Relaxed surfaces of Au2CdGeSe2S2 (C2)

Miller indices refer to the conventional cell with roughly a = 12.7 Å, b = 6.1 Å, c = 5.2 Å, beta = 111.4°. A slab's termination, or an adsorbate's site, needn't be the most stable one. Unless it was free, the lattice is the bulk crystal's, which may come from another functional.

A (201) slab (8 Au, 4 Cd, 4 Ge, 8 S and 8 Se atoms), relaxed in r2SCAN+rVV10 with the first 12 atoms held:
32
Lattice="6.1461 0 0 -3.073 9.512 0 0 0 26.5813" pbc="T T F"
Au 3.055 0.348 11.378
Se 2.728 8.453 12.102
Se 2.728 3.931 12.229
Cd 1.389 6.192 12.166
Au -0.018 2.524 12.954
S 2.533 0.557 13.628
Ge -1.689 8.155 13.775
S -0.54 6.241 13.923
Au 3.055 4.274 14.596
Se -0.345 2.867 15.321
Cd 4.462 0.606 15.384
Se 2.728 7.857 15.448
S -0.382 1.996 7.263
S 2.866 7.796 7.408
Ge 5.078 0.144 8.055
Se 3.217 4.231 8.475
Cd 1.544 2.252 8.918
Se -0.183 9.432 8.986
Au 1.292 5.48 9.31
Au 3.217 8.025 9.729
S -0.655 6.216 10.353
Ge 4.452 4.228 10.537
S -0.438 2.383 10.712
Au 0.146 6.422 16.167
S 2.575 4.452 16.86
Ge 1.414 2.528 16.991
S 2.538 0.613 17.213
Au -2.075 7.587 17.451
Cd -1.288 4.564 17.997
Au 4.409 1.469 18.257
Se -0.081 6.777 18.638
Se 0.22 2.605 19.084

A (001) slab (12 Au, 6 Cd, 6 Ge, 12 S and 12 Se atoms), relaxed in r2SCAN+rVV10 with the first 18 atoms held:
48
Lattice="6.1461 0 0 0 12.894 0 0 0 28.627" pbc="T T F"
Cd 4.462 1.795 11.939
Cd 1.389 8.242 11.939
Se 5.801 3.785 13.013
Se 2.728 10.232 13.013
Au 3.055 5.366 13.088
Au 6.128 11.813 13.088
S 2.533 0.96 13.486
S 5.606 7.407 13.486
Ge 1.384 2.692 14.314
Ge 4.457 9.139 14.314
S 2.533 4.424 15.141
S 5.606 10.871 15.141
Au 3.055 0.018 15.539
Au 6.128 6.465 15.539
Se 5.801 1.599 15.614
Se 2.728 8.046 15.614
Cd 4.462 3.589 16.688
Cd 1.389 10.036 16.688
Se 0.433 1.754 7.498
Se 3.196 8.162 7.602
Cd 4.371 0.999 8.41
S 5.591 5.469 8.674
S 2.719 12.053 8.689
Au 1.303 8.757 8.967
Au 3.97 3.807 9.144
Ge 1.381 0.813 9.407
Ge 4.374 7.291 9.401
S 5.565 8.999 10.293
S 2.511 2.516 10.376
Au 3.111 11.006 10.746
Au 0.063 4.672 10.799
Se 5.83 12.698 10.803
Se 2.7 6.24 10.863
Se 5.773 5.591 17.764
Au 3.136 7.159 17.828
Se 2.757 12.027 17.824
Au 0.038 0.825 17.881
S 2.492 2.832 18.334
S 5.584 9.315 18.251
Ge 1.301 4.54 19.226
Ge 4.454 11.018 19.22
Au 0.897 8.024 19.483
Au 4.376 3.074 19.66
S 5.792 12.672 19.938
S 2.518 6.362 19.953
Cd 1.298 10.832 20.218
Se 0.123 3.669 21.025
Se 3.506 10.077 21.129

A (201) slab (16 Au, 8 Cd, 8 Ge, 16 S and 16 Se atoms), relaxed in r2SCAN+rVV10 with the first 22 atoms held:
64
Lattice="6.1461 0 0 0 19.024 0 0 0 27.3819" pbc="T T F"
S 5.606 6.143 11.934
S 2.533 15.655 11.934
Ge 4.457 4.229 12.082
Ge 1.384 13.741 12.082
S 5.606 2.315 12.229
S 2.533 11.827 12.229
Au 3.055 0.348 12.903
Au 6.128 9.86 12.903
Se 2.728 8.453 13.628
Se 5.801 17.965 13.628
Cd 1.389 6.192 13.691
Cd 4.462 15.704 13.691
Se 2.728 3.931 13.754
Se 5.801 13.443 13.754
Au 6.128 2.524 14.479
Au 3.055 12.036 14.479
S 2.533 0.557 15.153
S 5.606 10.069 15.153
Ge 4.457 8.155 15.3
Ge 1.384 17.667 15.3
S 5.606 6.241 15.448
S 2.533 15.753 15.448
Se 0.367 9.716 6.869
Se 0.206 5.356 7.322
Cd 5.242 7.703 7.89
S 3.328 11.328 8.284
Au 4.36 4.502 8.437
S 5.817 1.749 8.683
Ge 1.792 9.714 8.669
S 2.917 7.786 9.006
Au 1.685 12.76 8.963
S 5.691 17.044 8.975
Ge 5.044 0.041 9.666
Au 0.317 5.837 9.762
Se 6.045 13.765 10.202
Au 4.032 15.911 10.222
Se 2.812 4.436 10.31
Cd 1.429 2.278 10.466
Se 0.052 9.431 10.495
Cd 4.57 11.522 10.55
Se 2.825 18.994 10.516
Au 3.227 8.039 11.295
Au 0.233 17.502 11.271
Au 3.306 4.394 16.111
Au 0.154 13.857 16.087
Cd 1.497 10.374 16.832
Cd 4.502 0.594 16.916
Se 5.898 2.902 16.866
Se 3.125 12.465 16.886
Se 5.885 17.46 17.071
Au 0.959 5.985 17.16
Se 2.972 8.131 17.18
Au 3.39 16.058 17.619
Ge 1.971 2.831 17.715
S 2.618 4.852 18.407
Au 4.758 9.136 18.419
S 5.99 14.11 18.376
S 2.744 1.123 18.699
Ge 4.865 12.182 18.713
Au 1.287 17.394 18.945
S 0.255 10.568 19.098
Cd 2.169 14.193 19.492
Se 3.279 16.54 20.06
Se 3.44 12.18 20.513

A (201) slab (12 Au, 6 Cd, 6 Ge, 12 S and 12 Se atoms), relaxed in r2SCAN+rVV10 with the first 16 atoms held:
48
Lattice="6.1461 0 0 -3.073 9.512 0 0 0 33.0188" pbc="T T F"
S 2.533 0.557 13.628
Ge -1.689 8.155 13.775
S -0.54 6.241 13.923
Au 3.055 4.274 14.596
Se -0.345 2.867 15.321
Cd 4.462 0.606 15.384
Se 2.728 7.857 15.448
Au -0.018 6.45 16.173
S 2.533 4.483 16.846
Ge 1.384 2.569 16.994
S 2.533 0.655 17.141
Au 3.055 8.2 17.815
Se -0.345 6.793 18.54
Cd 4.462 4.532 18.603
Se -0.345 2.271 18.667
Au 3.055 0.864 19.391
S -0.317 1.982 7.279
S 2.91 7.783 7.36
Ge 5.145 0.126 8.058
Se 3.272 4.224 8.472
Cd 1.601 2.246 8.942
Se -0.13 9.417 8.97
Au 1.354 5.481 9.32
Au 3.302 7.975 9.678
S -0.598 6.212 10.359
Ge 4.505 4.223 10.534
S -0.375 2.39 10.732
Au 3.038 0.312 11.363
Se 2.789 8.436 12.04
Se 2.768 3.939 12.205
Cd 1.384 6.209 12.217
Au 0.027 2.564 12.981
S 2.511 8.376 20.052
Ge 1.352 6.44 20.227
S 2.556 4.554 20.353
Au 0.053 2.616 21.021
Cd -1.657 8.487 21.69
Se 2.888 1.182 21.805
Se -0.359 6.231 21.939
Au 3.241 4.752 22.598
S -0.359 2.769 23.301
Ge 4.658 0.83 23.453
S 2.715 8.436 23.644
Au 1.036 5.954 23.9
Cd 1.927 2.822 24.427
Au -1.563 9.287 24.697
Se 3.021 5.091 25.063
Se 3.465 0.903 25.54
